Relaxed structures from a DFT study of interstitial N in Ga2O3 (C2/m)

They can include metastable forms and reference structures, such as a clean host or a free molecule. Learned potentials proposed many of the starting structures, and made any amorphous part.

A periodic cell (Ga68NO102, net moment 1 μB), relaxed in HSE06:
171
Lattice="-3.3507 -4.5598 -11.2842 -1.3888 -12.1593 5.641 -10.8679 6.0797 -5.6454" pbc="T T T"
Ga -13.543 1.522 -15.274
O -13.009 -4.6 -13.491
O -13.089 -1.539 -13.488
O -13.079 1.509 -13.501
Ga -10.187 -3.02 -12.973
Ga -10.181 0.01 -12.948
O -9.215 -4.542 -12.719
O -9.196 -1.509 -12.67
Ga -13.376 -6.106 -12.324
Ga -13.336 -3.084 -12.326
Ga -13.401 -0.006 -12.331
O -5.386 -4.499 -11.729
O -11.523 0 -11.653
O -11.491 -6.096 -11.646
O -11.501 -3.031 -11.649
O -7.51 -5.977 -11.054
O -7.445 -2.995 -10.954
O -13.545 -7.607 -10.925
O -13.518 -4.594 -10.897
O -13.566 -1.517 -10.91
Ga -5.545 -5.909 -10.423
Ga -5.548 -2.95 -10.263
Ga -11.684 -10.641 -10.233
Ga -11.652 -7.602 -10.24
Ga -11.658 -4.572 -10.219
Ga -11.678 -1.516 -10.239
Ga -11.693 1.521 -10.242
O -9.738 -7.594 -9.932
O -3.684 -6.085 -9.898
O -9.755 -4.547 -9.931
O -9.77 -1.508 -9.92
O -9.783 1.521 -9.913
Ga -8.781 -9.124 -9.621
Ga -8.748 -6.067 -9.643
Ga -8.772 -3.026 -9.642
Ga -8.781 0.009 -9.632
O -12.033 -12.156 -9.077
O -12.007 -9.117 -9.082
O -11.989 -6.092 -9.073
O -5.877 -4.444 -9.146
O -12.016 -3.036 -9.083
O -5.891 -1.467 -9.089
O -12.029 0.002 -9.083
O -12.036 3.038 -9.08
O -6.395 -6.896 -9.034
N -5.836 -8.052 -8.778
O -8.331 -3.03 -7.862
O -8.337 0.012 -7.856
O -8.329 -12.148 -7.848
O -8.35 -9.107 -7.837
O -8.478 -6.055 -7.825
Ga -5.462 -4.606 -7.367
Ga -5.417 -10.693 -7.296
Ga -11.574 -9.122 -7.303
Ga -11.542 -6.077 -7.3
Ga -11.571 -3.026 -7.308
Ga -5.426 -1.537 -7.317
Ga -11.555 0.004 -7.318
Ga -11.59 3.046 -7.304
O -4.417 -12.203 -7.009
O -10.582 -10.636 -7.01
Ga -5.305 -7.72 -6.997
O -10.597 -7.612 -6.98
O -4.446 -6.107 -6.998
O -10.6 -4.537 -6.988
O -4.464 -3.074 -7.039
O -10.576 -1.513 -7.019
O -10.593 1.533 -7.011
O -10.591 4.558 -7.005
O -4.35 -9.264 -6.845
Ga -8.675 -13.663 -6.7
Ga -8.666 -10.628 -6.684
Ga -8.685 -7.589 -6.678
Ga -8.684 -4.543 -6.686
Ga -2.558 -3.049 -6.701
Ga -8.659 -1.515 -6.707
Ga -8.674 1.523 -6.69
O -6.77 -13.657 -6.022
O -6.771 -10.63 -6.007
O -12.921 -9.129 -6.012
O -12.907 -6.085 -6.021
O -6.781 -4.582 -6.035
O -6.772 -1.526 -6.025
O -6.783 1.523 -6.01
O -6.789 -7.604 -5.919
O -8.828 -12.141 -5.286
O -8.836 -9.12 -5.266
O -8.834 -6.088 -5.261
O -2.705 -4.563 -5.281
O -8.821 -3.05 -5.291
O -2.707 -1.527 -5.306
O -8.819 -0.011 -5.297
O -8.847 3.047 -5.279
Ga -6.932 -12.121 -4.606
Ga -13.08 -7.615 -4.619
Ga -6.954 -6.079 -4.573
Ga -6.932 -3.044 -4.624
Ga -6.94 0 -4.61
Ga -6.952 3.047 -4.598
Ga -6.964 -9.103 -4.546
O -5.017 -15.178 -4.302
O -5.017 -12.14 -4.281
O -11.175 -7.606 -4.257
O -5.028 -6.087 -4.256
O -11.156 -4.576 -4.262
O -5.029 -3.045 -4.29
O -11.136 -1.551 -4.275
O -5.033 0.005 -4.292
O -11.12 1.475 -4.276
O -5.034 -9.098 -4.23
Ga -4.028 -13.665 -3.995
Ga -4.026 -10.621 -3.994
Ga -10.184 -9.123 -3.977
Ga -10.172 -6.097 -3.972
Ga -4.043 -4.56 -3.98
Ga -10.15 -3.067 -3.978
Ga -4.046 -1.52 -4.012
Ga -10.135 -0.039 -3.976
Ga -10.192 3.03 -3.982
Ga -4.018 -7.592 -3.944
O -7.28 -1.526 -3.463
O -7.303 1.527 -3.457
O -7.286 -10.628 -3.427
O -7.307 -7.589 -3.395
O -7.277 -4.554 -3.445
O -3.589 -13.687 -2.218
O -3.579 -10.633 -2.213
O -9.725 -9.12 -2.202
O -3.566 -7.595 -2.179
O -9.716 -6.094 -2.197
O -3.581 -4.552 -2.201
O -9.679 -3.063 -2.208
O -3.572 -1.513 -2.25
O -3.599 1.544 -2.234
Ga -6.823 -10.647 -1.655
Ga -6.824 -4.56 -1.669
Ga -6.83 -1.519 -1.685
Ga -6.827 -7.601 -1.635
O -5.834 -12.168 -1.381
O -5.838 -9.123 -1.364
O -5.836 -6.079 -1.369
O -11.944 -4.57 -1.388
O -5.838 -3.039 -1.4
Ga -3.921 -12.162 -1.069
Ga -3.936 -3.015 -1.061
Ga -3.966 0.029 -1.116
Ga -3.931 -9.125 -1.042
Ga -10.062 -7.606 -1.04
Ga -3.934 -6.073 -1.036
Ga -10.039 -4.57 -1.043
O -2.038 -9.123 -0.357
O -2.029 -6.09 -0.369
O -8.156 -4.574 -0.362
O -8.174 -7.603 -0.35
O -2.053 -3.002 -0.328
O -4.091 -10.644 0.346
O -4.087 -7.607 0.366
O -10.226 -6.085 0.367
O -4.085 -4.563 0.364
Ga -2.196 -10.664 1.025
Ga -2.165 -4.684 1.011
Ga -2.19 -7.665 1.056
O -6.427 -9.112 1.364
O -6.418 -6.082 1.373
Ga -5.436 -10.632 1.633
Ga -5.428 -7.6 1.663
O -2.551 -12.174 2.176
O -2.545 -9.169 2.206
O -2.512 -6.19 2.217
Ga -2.059 -12.155 3.928
Ga -2.072 -9.141 3.973

A periodic cell (Ga68NO102, charge +1, net moment 2 μB), relaxed in HSE06:
171
Lattice="-3.3507 -4.5598 -11.2842 -1.3888 -12.1593 5.641 -10.8679 6.0797 -5.6454" pbc="T T T"
Ga -13.532 1.523 -15.272
O -13.073 -4.558 -13.493
O -13.07 -1.525 -13.493
O -13.054 1.518 -13.508
Ga -10.175 -3.056 -12.939
Ga -10.186 -0.024 -12.941
O -9.188 -4.578 -12.648
O -9.186 -1.535 -12.645
Ga -13.4 -0.001 -12.351
Ga -13.407 -6.073 -12.342
Ga -13.412 -3.043 -12.334
O -5.393 -4.569 -11.654
O -11.522 -0.011 -11.65
O -11.526 -6.081 -11.649
O -11.518 -3.049 -11.646
O -13.579 -7.608 -10.926
O -7.437 -6.106 -10.927
O -13.571 -4.562 -10.928
O -7.442 -3.052 -10.925
O -13.572 -1.525 -10.934
Ga -8.987 -9.118 -10.326
Ga -5.541 -6.082 -10.263
Ga -11.726 -10.658 -10.224
Ga -11.731 -7.578 -10.229
Ga -11.678 -4.557 -10.243
Ga -5.559 -3.049 -10.236
Ga -11.689 -1.526 -10.243
Ga -11.683 1.518 -10.25
O -9.813 -7.58 -9.921
O -3.63 -6.078 -9.931
O -9.762 -4.579 -9.9
O -9.779 -1.534 -9.908
O -9.772 1.512 -9.906
Ga -8.757 -6.093 -9.607
Ga -8.786 -3.05 -9.629
Ga -8.818 -0.017 -9.571
O -12.029 -12.169 -9.07
O -12.022 -9.118 -9.08
O -5.822 -7.599 -9.112
O -12.04 -6.068 -9.076
O -5.902 -4.571 -9.09
O -12.026 -3.043 -9.082
O -5.886 -1.533 -9.071
O -12.012 -0.002 -9.092
O -12.006 3.042 -9.094
O -7.823 -9.121 -8.683
O -8.311 -3.026 -7.859
O -8.353 -12.154 -7.807
O -8.356 -6.091 -7.815
O -8.309 0.004 -7.824
N -8.5 -9.122 -7.679
Ga -5.446 -13.682 -7.307
Ga -5.436 -10.65 -7.308
Ga -11.566 -9.122 -7.308
Ga -5.433 -7.593 -7.316
Ga -11.586 -6.058 -7.304
Ga -5.438 -4.56 -7.321
Ga -11.568 -3.03 -7.309
Ga -5.43 -1.523 -7.298
Ga -11.532 0.005 -7.325
Ga -11.527 3.043 -7.326
O -4.454 -12.167 -7.008
O -10.597 -10.655 -6.986
O -4.465 -9.121 -7.009
O -10.605 -7.584 -6.99
O -4.451 -6.077 -7.014
O -10.58 -4.551 -7.009
O -4.445 -3.047 -7.019
O -10.563 -1.521 -7.027
O -10.548 1.523 -7.031
O -10.558 4.572 -7.029
Ga -8.664 -13.724 -6.697
Ga -8.667 -4.52 -6.708
Ga -2.527 -3.042 -6.707
Ga -8.661 -1.513 -6.682
Ga -8.649 1.524 -6.661
Ga -8.747 -10.774 -6.49
Ga -8.757 -7.472 -6.499
O -6.787 -13.678 -6.002
O -6.808 -10.634 -6.015
O -12.903 -9.118 -6.013
O -6.807 -7.605 -6.022
O -12.916 -6.07 -6.004
O -6.783 -4.568 -6.024
O -6.772 -1.522 -6.001
O -6.765 1.526 -5.991
O -2.689 -4.561 -5.32
O -8.829 -3.034 -5.292
O -2.701 -1.521 -5.292
O -8.815 -0.003 -5.269
O -8.815 3.046 -5.271
O -8.842 -12.2 -5.212
O -8.854 -9.116 -5.213
O -8.849 -6.045 -5.224
Ga -6.923 -12.179 -4.564
Ga -6.943 -9.121 -4.577
Ga -13.076 -7.596 -4.607
Ga -6.923 -6.074 -4.607
Ga -6.939 -3.02 -4.626
Ga -6.939 0.001 -4.578
Ga -6.925 3.038 -4.588
O -5.039 -15.2 -4.278
O -5.025 -12.158 -4.274
O -5.036 -9.128 -4.281
O -11.162 -7.592 -4.261
O -5.031 -6.084 -4.287
O -11.171 -4.548 -4.262
O -5.037 -3.035 -4.285
O -11.145 -1.529 -4.284
O -5.031 0.008 -4.276
O -11.127 1.52 -4.301
Ga -4.042 -4.557 -4.059
Ga -4.054 -13.684 -3.98
Ga -4.035 -10.639 -3.978
Ga -4.049 -7.61 -4.007
Ga -10.162 -3.041 -3.982
Ga -4.047 -1.512 -4.011
Ga -10.167 -0.007 -3.983
Ga -10.162 3.045 -3.984
Ga -10.203 -9.12 -3.929
Ga -10.208 -6.064 -3.933
O -7.305 -4.549 -3.491
O -7.271 -10.646 -3.433
O -7.255 -7.581 -3.432
O -7.269 -1.53 -3.426
O -7.273 1.52 -3.429
O -3.526 -4.564 -2.317
O -3.581 -13.677 -2.213
O -3.591 -10.634 -2.203
O -9.7 -9.116 -2.181
O -3.592 -7.615 -2.231
O -9.692 -6.067 -2.184
O -9.703 -3.044 -2.205
O -3.587 -1.513 -2.235
O -3.582 1.498 -2.208
Ga -6.821 -10.634 -1.654
Ga -6.882 -4.556 -1.745
Ga -6.815 -7.579 -1.647
Ga -6.819 -1.542 -1.647
O -5.837 -12.159 -1.376
O -5.84 -9.107 -1.367
O -5.836 -6.033 -1.353
O -11.972 -4.56 -1.38
O -5.834 -3.083 -1.348
Ga -3.859 -6.077 -1.154
Ga -3.857 -3.051 -1.158
Ga -3.929 -12.157 -1.052
Ga -3.934 -9.118 -1.037
Ga -10.045 -7.598 -1.033
Ga -10.066 -4.552 -1.038
Ga -3.932 -0.018 -1.041
O -2.043 -9.111 -0.366
O -8.164 -7.592 -0.357
O -2.01 -6.083 -0.395
O -8.137 -4.554 -0.358
O -2.009 -3.037 -0.399
O -4.028 -4.56 0.145
O -4.095 -10.632 0.361
O -4.086 -7.574 0.36
O -10.221 -6.067 0.362
Ga -2.19 -7.605 1.028
Ga -2.152 -4.563 1.012
Ga -2.216 -10.634 1.052
O -6.404 -9.1 1.391
O -6.457 -6.097 1.366
Ga -5.432 -10.633 1.66
Ga -5.401 -7.584 1.684
O -2.547 -12.159 2.202
O -2.561 -9.112 2.205
O -2.468 -6.085 2.177
Ga -2.09 -12.16 3.975

A periodic cell (Ga68NO102, charge +2, net moment 1 μB), relaxed in HSE06:
171
Lattice="-3.3507 -4.5598 -11.2842 -1.3888 -12.1593 5.641 -10.8679 6.0797 -5.6454" pbc="T T T"
Ga -13.524 1.531 -15.273
Ga -13.535 -1.508 -15.249
O -13.084 -4.538 -13.491
O -13.06 -1.517 -13.483
O -13.046 1.528 -13.507
Ga -10.179 -3.028 -12.943
Ga -10.163 0.003 -12.941
O -9.203 -4.554 -12.659
O -9.184 -1.518 -12.651
Ga -13.429 -6.058 -12.322
Ga -13.392 -3.035 -12.325
Ga -13.348 0.019 -12.34
O -5.367 -4.513 -11.745
O -11.509 -6.067 -11.64
O -11.505 -3.05 -11.63
O -11.503 -0.014 -11.641
O -7.425 -6.025 -11.106
O -13.574 -7.587 -10.93
O -13.576 -4.553 -10.929
O -7.435 -3.044 -10.938
O -13.576 -1.538 -10.92
Ga -5.479 -5.944 -10.476
Ga -5.557 -2.997 -10.256
Ga -11.688 -10.644 -10.224
Ga -11.698 -7.61 -10.249
Ga -11.677 -4.573 -10.239
Ga -11.658 -1.543 -10.238
Ga -11.68 1.507 -10.242
O -9.765 -7.644 -9.934
Ga -8.777 -6.138 -9.894
O -3.669 -6.074 -9.897
O -9.748 -1.556 -9.888
O -9.785 1.488 -9.897
O -9.727 -4.609 -9.84
Ga -8.766 -9.159 -9.597
Ga -8.739 -3.066 -9.602
Ga -8.777 -0.021 -9.619
O -6.213 -7.423 -9.358
O -12.037 -12.152 -9.062
O -12.015 -9.118 -9.085
O -12.01 -6.09 -9.089
O -5.892 -4.56 -9.149
O -12.001 -3.066 -9.077
O -5.913 -1.512 -9.077
O -12.027 -0.028 -9.092
O -11.997 3.037 -9.1
N -6.619 -7.034 -8.2
O -7.866 -6.528 -8.158
O -8.305 -12.182 -7.848
O -8.318 -9.161 -7.802
O -8.308 -3.063 -7.811
O -8.324 0.013 -7.843
Ga -5.447 -4.555 -7.361
Ga -5.441 -13.655 -7.306
Ga -5.482 -10.605 -7.316
Ga -11.553 -9.126 -7.316
Ga -11.553 -6.09 -7.323
Ga -11.538 -3.065 -7.308
Ga -5.44 -1.522 -7.308
Ga -11.542 -0.028 -7.334
Ga -11.536 3.034 -7.336
O -10.525 -7.597 -7.069
O -10.502 -4.595 -7.059
O -4.471 -12.119 -7.033
O -10.566 -10.64 -7.006
O -4.474 -9.074 -7.042
O -4.389 -6.025 -6.973
O -4.456 -3.048 -7.037
O -10.557 -1.543 -7.01
O -10.588 1.503 -6.999
O -10.583 4.568 -7.011
Ga -5.344 -7.533 -6.764
Ga -8.668 -13.693 -6.69
Ga -8.659 -10.699 -6.67
Ga -2.531 -3.037 -6.711
Ga -8.652 -1.481 -6.694
Ga -8.674 1.526 -6.667
Ga -8.72 -7.757 -6.522
Ga -8.695 -4.418 -6.496
O -6.807 -4.62 -6.054
O -6.778 -13.676 -6.007
O -6.785 -10.634 -5.979
O -12.889 -9.116 -6.024
O -12.886 -6.082 -6.038
O -12.883 -3.062 -6.016
O -6.783 -1.526 -6.002
O -6.79 1.522 -5.985
O -6.853 -7.643 -5.755
O -8.857 -6.081 -5.355
O -8.829 -12.169 -5.277
O -2.68 -4.555 -5.285
O -2.689 -1.527 -5.318
O -8.848 0.015 -5.271
O -8.851 3.043 -5.26
O -8.863 -9.17 -5.206
O -8.829 -3.003 -5.217
Ga -6.939 -12.156 -4.594
Ga -13.066 -7.609 -4.634
Ga -6.919 -3.01 -4.576
Ga -6.952 0.021 -4.588
Ga -6.964 3.047 -4.569
Ga -6.977 -9.14 -4.451
Ga -6.975 -6.1 -4.486
O -5.039 -15.197 -4.288
O -5.036 -12.159 -4.275
O -5.034 -9.105 -4.268
O -11.149 -7.605 -4.307
O -5.033 -6.124 -4.287
O -11.137 -4.543 -4.31
O -5.028 -3.059 -4.302
O -11.178 -1.494 -4.274
O -5.039 0 -4.284
O -11.22 1.554 -4.245
Ga -4.05 -13.679 -3.992
Ga -4.052 -10.64 -3.987
Ga -10.193 -6.078 -3.987
Ga -4.043 -4.586 -4.019
Ga -4.044 -1.523 -4.049
Ga -10.196 0.029 -3.978
Ga -10.226 -9.144 -3.932
Ga -3.998 -7.617 -3.926
Ga -10.206 -3.007 -3.938
O -7.291 -10.667 -3.39
O -7.284 -4.548 -3.438
O -7.287 -1.506 -3.445
O -7.299 1.526 -3.425
O -7.36 -7.597 -3.326
O -3.556 -1.521 -2.292
O -3.578 -13.684 -2.227
O -3.583 -10.641 -2.219
O -9.744 -9.117 -2.176
O -3.567 -7.611 -2.172
O -9.73 -6.07 -2.219
O -3.597 -4.58 -2.236
O -9.707 -3.012 -2.19
O -3.587 1.535 -2.242
Ga -6.846 -1.507 -1.679
Ga -6.821 -10.654 -1.617
Ga -6.831 -7.607 -1.582
Ga -6.827 -4.551 -1.647
O -5.832 -12.173 -1.364
O -5.832 -9.128 -1.363
O -5.844 -6.075 -1.372
O -11.951 -4.529 -1.401
O -5.84 -3.024 -1.391
Ga -3.934 0.017 -1.156
Ga -3.914 -12.166 -1.077
Ga -3.949 -6.091 -1.052
Ga -3.916 -3.034 -1.149
Ga -3.919 -9.141 -1.038
Ga -10.059 -7.587 -1.035
Ga -10.053 -4.547 -1.049
O -2.032 -6.106 -0.4
O -8.174 -4.559 -0.367
O -2.028 -3.046 -0.392
O -8.188 -7.596 -0.324
O -4.082 -10.646 0.346
O -4.089 -4.577 0.342
O -4.085 -7.61 0.367
O -10.227 -6.072 0.355
Ga -2.188 -4.655 0.893
Ga -2.194 -10.637 1.022
Ga -2.216 -7.617 1.054
O -6.433 -9.12 1.362
O -6.416 -6.096 1.379
Ga -5.438 -10.637 1.625
Ga -5.429 -7.618 1.668
O -2.512 -12.16 2.158
O -2.533 -9.126 2.199
O -2.562 -6.047 2.181
Ga -2.035 -12.133 3.913

A periodic cell (Ga68NO102, charge +4, net moment 1 μB), relaxed in HSE06:
171
Lattice="-3.3507 -4.5598 -11.2842 -1.3888 -12.1593 5.641 -10.8679 6.0797 -5.6454" pbc="T T T"
Ga -13.477 1.507 -15.248
O -13.084 -4.574 -13.524
O -13.056 -1.552 -13.505
O -13.057 1.496 -13.47
Ga -10.165 -3.056 -12.963
Ga -10.128 -0.045 -13.01
O -9.158 -1.552 -12.663
Ga -13.418 -6.087 -12.361
Ga -13.408 -3.073 -12.359
Ga -13.427 -0.063 -12.377
Ga -7.345 -4.413 -12.144
O -11.511 -6.088 -11.672
O -11.509 -3.068 -11.675
O -11.509 -0.069 -11.735
O -5.427 -4.577 -11.564
O -7.464 -6.069 -10.994
O -13.571 -4.573 -10.954
O -13.564 -1.518 -10.957
O -13.558 -7.611 -10.947
O -7.448 -3.002 -10.85
Ga -11.626 1.314 -10.452
Ga -11.659 -10.652 -10.259
Ga -11.676 -7.608 -10.272
Ga -11.68 -4.58 -10.289
Ga -11.693 -1.58 -10.269
Ga -5.549 -3.01 -10.166
Ga -5.563 -6.065 -10.132
O -9.762 -7.605 -9.931
O -3.629 -6.082 -9.909
O -9.762 -4.551 -9.941
O -9.794 -1.5 -9.922
O -9.84 1.545 -9.877
Ga -8.815 -9.135 -9.571
Ga -8.803 -6.076 -9.623
Ga -8.824 -3.015 -9.58
Ga -8.794 0.012 -9.621
O -12.024 -12.178 -9.114
O -12.01 -9.131 -9.101
O -12.014 -6.088 -9.112
O -12.033 -3.068 -9.119
O -5.897 -1.494 -9.078
O -12.046 -0.003 -9.133
O -5.931 -7.581 -9.03
O -5.913 -4.542 -9.029
O -8.309 0.002 -7.858
O -8.296 -12.151 -7.847
O -8.362 -9.111 -7.808
O -8.369 -6.079 -7.845
O -8.337 -3.026 -7.826
Ga -11.498 -9.155 -7.364
Ga -11.502 -6.061 -7.377
Ga -11.534 -3.016 -7.371
Ga -5.437 -10.637 -7.27
Ga -5.448 -7.595 -7.258
Ga -5.449 -4.549 -7.252
Ga -5.484 -1.508 -7.318
Ga -11.609 -0.003 -7.348
O -10.587 -1.493 -7.052
O -10.561 1.495 -7.095
O -4.465 -12.169 -7.023
O -10.575 -10.677 -6.991
O -4.451 -9.113 -7.024
O -10.616 -7.604 -6.95
O -4.45 -6.069 -7.001
O -10.585 -4.537 -7
O -4.46 -3.013 -6.983
Ga -11.442 3.019 -6.939
O -10.508 4.562 -6.933
Ga -8.647 -13.639 -6.68
Ga -8.655 -10.642 -6.668
Ga -8.669 -7.591 -6.658
Ga -8.671 -4.553 -6.682
Ga -2.556 -3.066 -6.739
Ga -8.685 -1.505 -6.684
Ga -8.622 1.509 -6.702
O -6.776 -13.688 -5.995
O -6.781 -10.629 -5.98
O -12.855 -9.18 -6.002
O -6.791 -7.585 -5.977
O -12.86 -6.032 -6.015
O -6.805 -4.563 -5.986
O -6.781 -1.521 -5.988
O -6.764 1.519 -6.002
O -8.838 -12.141 -5.272
O -8.849 -9.109 -5.254
O -8.86 -6.082 -5.268
O -8.869 -3.045 -5.273
O -2.611 -1.528 -5.327
O -8.844 0.002 -5.299
O -8.82 3.024 -5.302
O -2.641 -4.49 -5.227
Ga -12.908 -7.601 -4.976
Ga -6.931 -12.134 -4.591
Ga -6.944 -9.111 -4.568
Ga -6.939 -6.076 -4.578
Ga -7.002 -3.055 -4.585
Ga -6.982 0.007 -4.592
Ga -6.908 3.018 -4.606
Ga -4.186 -1.522 -4.375
O -5.012 -15.224 -4.284
O -5.02 -12.166 -4.25
O -5.024 -9.111 -4.271
O -5.011 -6.051 -4.268
O -5.054 -3.072 -4.275
O -11.187 -1.523 -4.299
O -5.046 0.03 -4.263
O -11.161 1.544 -4.332
O -11.238 -7.598 -4.18
O -11.242 -4.589 -4.237
Ga -4.026 -13.686 -4.005
Ga -4.038 -10.634 -4.008
Ga -10.174 -9.12 -3.969
Ga -4.041 -7.586 -4.016
Ga -10.175 -6.076 -3.969
Ga -10.211 -3.045 -3.984
Ga -10.196 0 -4.009
Ga -10.13 3.034 -3.98
Ga -4.009 -4.557 -3.936
O -7.267 -10.634 -3.418
O -7.272 -7.588 -3.422
O -7.295 -4.562 -3.426
O -7.281 -1.521 -3.445
O -7.287 1.517 -3.442
O -1.471 -2.625 -3.083
N -2.046 -1.52 -2.677
O -3.342 -1.52 -2.521
O -3.553 -13.692 -2.216
O -3.583 -10.628 -2.216
O -9.711 -9.12 -2.21
O -3.56 -7.572 -2.245
O -9.72 -6.078 -2.206
O -3.564 -4.525 -2.154
O -9.717 -3.044 -2.228
O -3.554 1.498 -2.15
Ga -6.808 -10.639 -1.65
Ga -6.787 -7.59 -1.662
Ga -6.799 -4.556 -1.67
Ga -6.831 -1.523 -1.678
O -5.816 -9.121 -1.355
O -5.807 -6.066 -1.363
O -11.952 -4.526 -1.433
O -5.788 -3.019 -1.417
O -5.79 -0.024 -1.421
O -5.838 -12.18 -1.325
Ga -3.937 -12.138 -1.12
Ga -3.929 -9.072 -1.123
Ga -3.91 -6.098 -1.052
Ga -10.009 -4.544 -1.059
Ga -9.967 -7.604 -1.043
Ga -3.99 -3.167 -0.86
O -2.04 -9.063 -0.453
O -8.13 -7.604 -0.367
O -2.042 -6.048 -0.362
O -8.137 -4.557 -0.376
O -2.082 -3.001 -0.283
O -4.075 -7.603 0.343
O -4.025 -10.722 0.414
O -10.204 -6.07 0.352
O -4.096 -4.579 0.437
Ga -2.158 -10.439 0.836
Ga -2.215 -7.536 1.049
Ga -2.213 -4.556 1.137
O -6.381 -9.141 1.388
O -6.415 -6.1 1.388
Ga -5.387 -10.644 1.708
Ga -5.407 -7.61 1.659
O -2.56 -9.116 2.161
O -2.555 -6.069 2.237
O -2.861 -12.572 2.557
Ga -2.127 -9.101 3.949
Ga -1.962 -12.134 4.338

A periodic cell (Ga68NO102, charge -1), relaxed in HSE06:
171
Lattice="-3.3507 -4.5598 -11.2842 -1.3888 -12.1593 5.641 -10.8679 6.0797 -5.6454" pbc="T T T"
Ga -13.543 -1.506 -15.269
Ga -13.487 1.549 -15.263
O -13.059 -4.569 -13.504
O -13.058 -1.516 -13.503
O -13.075 1.516 -13.482
Ga -10.19 -3.035 -12.944
Ga -10.189 0.004 -12.945
O -9.204 -4.555 -12.659
O -9.198 -1.516 -12.66
Ga -13.435 -3.043 -12.356
Ga -13.454 -6.063 -12.34
Ga -13.455 -0.02 -12.342
O -11.529 -6.077 -11.654
O -5.382 -4.546 -11.666
O -11.535 -3.041 -11.655
O -11.534 -0.001 -11.657
O -13.57 -7.592 -10.927
O -7.44 -6.063 -10.934
O -13.574 -4.567 -10.921
O -7.448 -3.042 -10.925
O -13.578 -1.517 -10.925
Ga -11.68 -7.589 -10.255
Ga -5.493 -6.024 -10.299
Ga -11.69 -4.565 -10.252
Ga -11.699 -1.526 -10.255
Ga -11.692 1.508 -10.26
Ga -11.669 -10.636 -10.243
Ga -5.543 -3.02 -10.243
O -3.575 -6.032 -9.978
O -9.773 -7.591 -9.922
O -9.774 -4.566 -9.912
O -9.786 -1.531 -9.917
O -9.784 1.511 -9.913
Ga -8.786 -9.115 -9.616
Ga -8.767 -6.08 -9.621
Ga -8.788 -3.044 -9.628
Ga -8.804 -0.011 -9.611
O -5.684 -7.487 -9.189
O -12.028 -12.148 -9.078
O -12.022 -9.113 -9.088
O -12.027 -6.081 -9.082
O -5.873 -4.532 -9.098
O -12.029 -3.047 -9.091
O -5.897 -1.514 -9.074
O -12.031 -0.004 -9.101
O -12.029 3.03 -9.102
O -8.324 -3.033 -7.856
O -8.306 -12.172 -7.838
N -8.229 -9.119 -7.789
O -6.815 -9.121 -7.837
O -8.303 -6.068 -7.844
O -8.326 0.001 -7.844
Ga -5.438 -13.652 -7.309
Ga -5.558 -10.572 -7.337
Ga -11.583 -9.116 -7.309
Ga -5.557 -7.671 -7.338
Ga -11.562 -6.079 -7.311
Ga -5.435 -4.592 -7.317
Ga -11.552 -3.041 -7.325
Ga -5.436 -1.531 -7.302
Ga -11.559 0.004 -7.333
Ga -11.558 3.039 -7.331
O -10.568 -1.519 -7.051
O -4.496 -12.115 -7.007
O -10.588 -10.631 -7.019
O -4.43 -9.122 -7.002
O -10.583 -7.605 -7.019
O -4.494 -6.128 -7.013
O -10.57 -4.561 -7.025
O -4.455 -3.054 -7.017
O -10.565 1.521 -7.05
O -10.567 4.563 -7.048
Ga -8.668 -13.686 -6.685
Ga -8.651 -4.553 -6.692
Ga -2.552 -3.047 -6.684
Ga -8.665 -1.517 -6.688
Ga -8.668 1.518 -6.67
Ga -8.679 -10.666 -6.625
Ga -8.674 -7.573 -6.626
O -6.781 -13.699 -6.002
O -12.916 -9.123 -6.013
O -12.903 -6.083 -6.01
O -6.772 -4.545 -6.007
O -6.776 -1.517 -6.007
O -6.78 1.519 -5.984
O -6.794 -10.722 -5.888
O -6.79 -7.52 -5.887
O -8.863 -12.184 -5.27
O -8.855 -6.062 -5.271
O -2.715 -4.562 -5.286
O -8.812 -3.052 -5.29
O -2.705 -1.52 -5.279
O -8.829 -0.004 -5.281
O -8.826 3.046 -5.274
O -8.841 -9.121 -5.201
Ga -6.941 -12.151 -4.57
Ga -13.077 -7.608 -4.604
Ga -6.937 -6.083 -4.571
Ga -6.929 -3.043 -4.61
Ga -6.951 0.002 -4.589
Ga -6.947 3.046 -4.583
Ga -6.966 -9.118 -4.545
O -5.015 -15.185 -4.269
O -11.17 -7.611 -4.269
O -11.156 -4.574 -4.273
O -5.025 -3.032 -4.274
O -11.095 -1.57 -4.34
O -5.036 0.009 -4.271
O -11.128 1.52 -4.327
O -5.027 -12.165 -4.231
O -5.049 -9.12 -4.247
O -5.027 -6.065 -4.237
Ga -4.029 -13.671 -3.972
Ga -4.052 -10.636 -3.987
Ga -4.058 -7.598 -3.992
Ga -10.182 -6.095 -3.971
Ga -4.039 -4.551 -3.974
Ga -10.138 -3.072 -3.982
Ga -4.047 -1.508 -3.982
Ga -10.195 -0.016 -3.987
Ga -10.192 -9.132 -3.943
O -7.302 -10.645 -3.383
O -7.295 -7.59 -3.38
O -7.28 -4.553 -3.432
O -7.277 -1.527 -3.441
O -7.286 1.523 -3.433
O -3.576 -13.687 -2.196
O -3.59 -10.642 -2.206
O -9.718 -9.121 -2.181
O -3.597 -7.61 -2.215
O -9.717 -6.08 -2.201
O -3.597 -4.551 -2.202
O -9.723 -3.036 -2.201
O -3.596 -1.505 -2.213
O -3.596 1.517 -2.205
Ga -6.806 -4.556 -1.66
Ga -6.834 -1.521 -1.662
Ga -6.824 -10.647 -1.629
Ga -6.809 -7.596 -1.627
O -5.836 -12.172 -1.356
O -11.965 -4.545 -1.379
O -5.829 -3.032 -1.37
O -5.837 -9.127 -1.343
O -5.822 -6.073 -1.349
Ga -3.928 -9.12 -1.052
Ga -3.925 -12.16 -1.049
Ga -10.053 -7.599 -1.034
Ga -3.902 -6.082 -1.049
Ga -10.052 -4.553 -1.048
Ga -3.907 -3.03 -1.042
Ga -3.941 0.001 -1.047
O -2.029 -9.136 -0.383
O -2.035 -6.091 -0.426
O -8.156 -4.55 -0.37
O -2.034 -3.023 -0.425
O -8.164 -7.596 -0.348
O -4.089 -10.646 0.364
O -4.083 -7.613 0.355
O -10.197 -6.057 0.354
O -4.067 -4.554 0.389
Ga -2.146 -7.654 0.988
Ga -2.201 -10.656 1.05
Ga -2.194 -4.558 1.082
O -6.419 -9.109 1.384
O -6.417 -6.084 1.369
Ga -5.433 -10.632 1.66
Ga -5.409 -7.596 1.669
O -2.331 -6.19 2.096
O -2.545 -12.17 2.201
O -2.529 -9.145 2.193
Ga -2.071 -12.149 3.971
